Relaxed structures from a DFT study of the aqueous oxidation of the Si-H bond of Si(NH2)3-H (a cluster model of hydrogen-rich nitride or polysilazane) by peracetic acid; 3 further explicit waters, multistep oxidation

They can include metastable forms and fragments. Learned potentials proposed many of the starting structures.

The reactants' complex (2 C, 17 H, 3 N, 6 O and 1 Si atoms, singlet), relaxed in B3LYP-D4 in a continuum of water:
29
pbc="F F F"
N 0.284 -1.257 -2.108
Si 1.577 -0.695 -1.109
N 1.144 0.86 -0.509
N 1.694 -1.91 0.146
H 2.872 -0.494 -1.805
O -0.474 -2.03 1.704
O -0.097 -1.139 2.757
C -0.654 0.087 2.647
C -0.235 0.963 3.788
O -1.379 0.417 1.731
O -2.181 -0.724 -0.758
O 0.011 2.464 -2.571
O -2.66 1.671 -2.126
H 0.269 -2.253 -2.333
H 0.104 -0.729 -2.964
H 1.9 1.444 -0.149
H 0.346 0.914 0.127
H 0.354 -1.984 1.086
H 2.449 -1.75 0.817
H -1.336 -0.965 -1.216
H -1.135 1.414 4.231
H 0.329 0.411 4.549
H 0.388 1.774 3.38
H 1.799 -2.87 -0.197
H -1.897 -0.455 0.139
H 0.344 2.137 -3.42
H 0.46 1.9 -1.889
H -1.744 1.97 -2.321
H -2.533 0.83 -1.629

The products' complex (2 C, 17 H, 3 N, 6 O and 1 Si atoms, singlet), relaxed in B3LYP-D4 in a continuum of water:
29
pbc="F F F"
N 0.055 -0.928 1.952
Si 1.309 -1.55 0.574
N -0.259 -1.492 -0.624
N 1.561 0.371 0.189
H 0.729 0.849 -0.203
O 2.369 -1.83 -0.777
O -0.974 1.311 -0.87
C -1.749 1.695 0.07
C -2.719 2.819 -0.247
O -1.738 1.19 1.222
O 2.545 -1.477 1.796
O 0.871 -3.211 0.841
O -1.041 2.488 -3.298
H -0.323 2.065 -3.79
H 0.566 -0.599 2.776
H -1.036 -2.049 -0.256
H -0.016 -1.898 -1.53
H 1.839 0.885 1.029
H 2.322 0.487 -0.485
H -0.626 -0.539 -0.804
H -3.358 2.524 -1.094
H -3.346 3.072 0.617
H -2.154 3.71 -0.564
H 1.456 -3.632 1.484
H 2.445 -2.773 -0.976
H -0.529 -1.706 2.272
H -0.591 -0.159 1.668
H 3.416 -1.68 1.43
H -1.021 2.058 -2.401

An intermediate (2 C, 17 H, 3 N, 6 O and 1 Si atoms, singlet), relaxed in B3LYP-D4 in a continuum of water:
29
pbc="F F F"
N 0.748 0.098 2.809
Si -0.734 0.307 1.487
N 0.27 1.368 0.518
N -0.672 -1.415 1.191
H -1.582 0.875 2.571
O -2.204 0.576 0.448
O -2.052 0.068 -0.897
C -2.094 1.026 -1.84
C -2.001 0.422 -3.212
O -2.2 2.212 -1.597
O 1.467 0.4 -1.829
O 1.472 -2.051 -0.538
O 3.094 -1.135 1.495
H 0.996 0.997 3.233
H 1.616 -0.297 2.4
H -0.229 2.139 0.076
H 1.129 1.731 0.928
H 0.67 -1.854 0.018
H -1.506 -1.833 0.782
H 2.587 -1.491 0.721
H -1.855 -0.664 -3.177
H -2.929 0.656 -3.756
H -1.165 0.898 -3.746
H 0.985 0.735 -1.02
H 0.843 0.51 -2.561
H 1.516 -1.275 -1.142
H 0.477 -0.516 3.585
H 3.685 -0.467 1.117
H -0.331 -2.022 1.935
